Relaxed structures: I41/amd BaCu2O2(100) on P63/mmc WSe2(0001)

1 cell of BaCu2O2(100) on 6 of WSe2(0001), with [010] along [1-100]; the film is strained by +0.4% and −1.3% in the plane and +1.0% along its normal. The learned potential PET-MAD placed the film on the substrate, for up to three pairs of terminations. DFT then relaxed up to 6 Å on each side of the interface, with the rest of the substrate held and the rest of the film rigid, and the same atoms of each slab alone.

The interface (14 Ba, 28 Cu, 28 O, 48 Se and 24 W atoms), relaxed in r2SCAN+rVV10:
142
Lattice="0 5.7146 0 -9.8979 0 0 0 0 57.6" pbc="T T F"
Se -8.242 0.946 6.863
Se -4.942 0.946 6.863
Se -1.643 0.946 6.863
Se -9.892 3.803 6.863
Se -6.592 3.803 6.863
Se -3.293 3.803 6.863
W -9.894 1.898 8.526
W -6.595 1.898 8.526
W -3.296 1.898 8.526
W -8.245 4.755 8.526
W -4.945 4.755 8.526
W -1.646 4.755 8.526
Se -8.245 0.945 10.187
Se -4.945 0.945 10.187
Se -1.646 0.945 10.187
Se -9.894 3.803 10.187
Se -6.595 3.803 10.187
Se -3.296 3.803 10.187
Se -6.599 1.905 13.503
Se -3.299 1.905 13.503
Se 0 1.905 13.503
Se -8.248 4.762 13.503
Se -4.949 4.762 13.503
Se -1.65 4.762 13.503
W -8.248 0.952 15.169
W -4.949 0.952 15.169
W -1.65 0.952 15.169
W -6.599 3.81 15.169
W -3.299 3.81 15.169
W 0 3.81 15.169
Se -6.599 1.905 16.835
Se -3.299 1.905 16.835
Se 0 1.905 16.835
Se -8.248 4.762 16.835
Se -4.949 4.762 16.835
Se -1.65 4.762 16.835
Se -8.248 0.952 20.044
Se -4.949 0.952 20.044
Se -1.65 0.952 20.044
Se -6.599 3.81 20.044
Se -3.299 3.81 20.044
Se 0 3.81 20.044
W -6.599 1.905 21.71
W -3.299 1.905 21.71
W 0 1.905 21.71
W -8.248 4.762 21.71
W -4.949 4.762 21.71
W -1.65 4.762 21.71
Se -8.248 0.952 23.377
Se -4.949 0.952 23.377
Se -1.65 0.952 23.377
Se -6.599 3.81 23.377
Se -3.299 3.81 23.377
Se 0 3.81 23.377
Se -8.239 2.84 26.671
Se -4.911 2.842 26.662
Se -1.621 2.842 26.678
Se -9.88 5.697 26.678
Se -6.567 5.7 26.654
Se -3.256 5.699 26.679
W -9.887 1.88 28.346
W -6.567 1.891 28.314
W -3.267 1.893 28.338
W -4.918 4.749 28.321
W -8.217 4.757 28.32
W -1.616 4.734 28.354
Se -4.925 2.84 29.991
Se -1.629 2.833 30.029
Se -8.227 2.854 29.973
Se -9.855 5.672 30.032
Se -6.569 5.708 29.98
Se -3.268 5.704 30.005
Cu -9.276 4.877 32.266
O -7.551 4.711 33.028
Cu -1.264 0.468 33.092
Ba -7.435 1.879 33.129
Cu -1.185 3.345 33.05
Ba -4.85 4.742 33.057
O -4.976 1.7 33.179
O -0.144 1.879 33.217
O -2.329 4.733 33.218
Cu -3.827 1.826 34.543
Cu -8.48 4.712 34.616
Cu -6.177 0.433 35.917
O -7.312 1.868 35.94
O -2.61 1.912 35.915
Cu -6.179 3.297 35.919
O -5.041 4.718 35.908
Ba -0.007 1.865 35.993
O -9.72 4.71 35.96
Ba -2.453 4.716 35.975
Cu -3.692 1.845 37.373
Cu -8.627 4.752 37.403
Cu -1.197 0.433 38.825
O -4.786 1.756 38.825
Ba -7.383 1.881 38.822
O -0.069 1.866 38.824
Cu -1.193 3.293 38.824
Ba -4.911 4.713 38.823
O -2.326 4.715 38.824
O -7.507 4.831 38.824
Cu -3.671 1.867 40.261
Cu -8.619 4.725 40.264
Cu -6.142 0.436 41.7
Ba -9.86 1.856 41.698
O -7.275 1.858 41.7
O -2.558 1.974 41.7
Cu -6.146 3.29 41.7
O -9.735 4.614 41.701
O -5.018 4.723 41.7
Ba -2.433 4.738 41.698
Cu -3.67 1.867 43.14
Cu -8.62 4.724 43.137
Cu -1.197 0.433 44.576
O -4.786 1.756 44.577
Ba -7.383 1.881 44.574
O -0.069 1.866 44.576
Cu -1.193 3.293 44.575
Ba -4.911 4.713 44.574
O -2.326 4.715 44.575
O -7.507 4.831 44.575
Cu -3.671 1.867 46.013
Cu -8.619 4.725 46.016
Cu -6.206 0.423 47.522
Ba -0.023 1.849 47.45
O -7.341 1.861 47.524
O -2.653 1.916 47.516
Cu -6.2 3.292 47.52
O -9.699 4.672 47.452
O -5.05 4.716 47.497
Ba -2.461 4.72 47.46
Cu -8.268 4.707 48.646
Cu -3.909 1.858 48.864
O -5.059 1.786 50.24
O -0.216 1.848 50.158
O -2.412 4.707 50.177
Cu -1.326 0.433 50.329
Cu -1.319 3.271 50.327
Ba -7.521 1.863 50.397
O -7.52 4.715 50.388
Ba -4.892 4.738 50.381
Cu -9.356 4.718 50.772

The strained slab of I41/amd BaCu2O2(100) alone (14 Ba, 28 Cu and 28 O atoms), relaxed in r2SCAN+rVV10:
70
Lattice="0 5.7146 0 -9.8979 0 0 0 0 32" pbc="T T F"
Cu -9.379 4.712 6.993
Ba -7.559 1.857 7.335
O -7.548 4.712 7.322
Ba -4.933 4.727 7.345
Cu -1.352 0.422 7.351
O -5.099 1.818 7.425
Cu -1.349 3.278 7.35
O -0.266 1.848 7.505
O -2.434 4.706 7.46
Cu -3.917 1.853 8.781
Cu -8.274 4.709 9.09
O -2.677 1.881 10.142
Cu -6.221 0.423 10.167
O -7.355 1.86 10.172
Cu -6.215 3.29 10.167
O -5.069 4.714 10.189
Ba -2.469 4.711 10.244
Ba -0.048 1.857 10.265
O -9.73 4.695 10.263
Cu -3.73 1.836 11.625
Cu -8.668 4.747 11.721
Cu -1.199 0.434 13.107
O -4.788 1.757 13.107
Ba -7.384 1.882 13.104
O -0.07 1.866 13.107
Cu -1.195 3.294 13.106
Ba -4.912 4.714 13.105
O -2.328 4.715 13.106
O -7.509 4.831 13.106
Cu -3.673 1.868 14.543
Cu -8.621 4.725 14.546
Cu -6.144 0.436 15.982
Ba -9.861 1.857 15.98
O -7.277 1.858 15.982
O -2.56 1.974 15.982
Cu -6.148 3.291 15.982
O -9.737 4.614 15.983
O -5.019 4.724 15.982
Ba -2.435 4.739 15.98
Cu -3.672 1.868 17.422
Cu -8.621 4.725 17.419
Cu -1.199 0.434 18.858
O -4.788 1.757 18.859
Ba -7.384 1.882 18.856
O -0.07 1.866 18.858
Cu -1.195 3.294 18.858
Ba -4.912 4.714 18.856
O -2.328 4.715 18.858
O -7.509 4.831 18.858
Cu -3.673 1.868 20.295
Cu -8.621 4.725 20.298
Ba -0.024 1.85 21.732
O -9.701 4.673 21.734
Ba -2.462 4.72 21.742
Cu -6.208 0.424 21.804
O -7.343 1.862 21.806
O -2.655 1.917 21.799
Cu -6.202 3.293 21.803
O -5.052 4.716 21.779
Cu -8.269 4.708 22.928
Cu -3.911 1.858 23.146
O -0.218 1.849 24.441
O -5.061 1.786 24.522
O -2.414 4.707 24.46
Cu -1.328 0.433 24.611
Cu -1.321 3.271 24.609
Ba -7.523 1.864 24.68
O -7.522 4.715 24.67
Ba -4.894 4.739 24.663
Cu -9.358 4.718 25.054
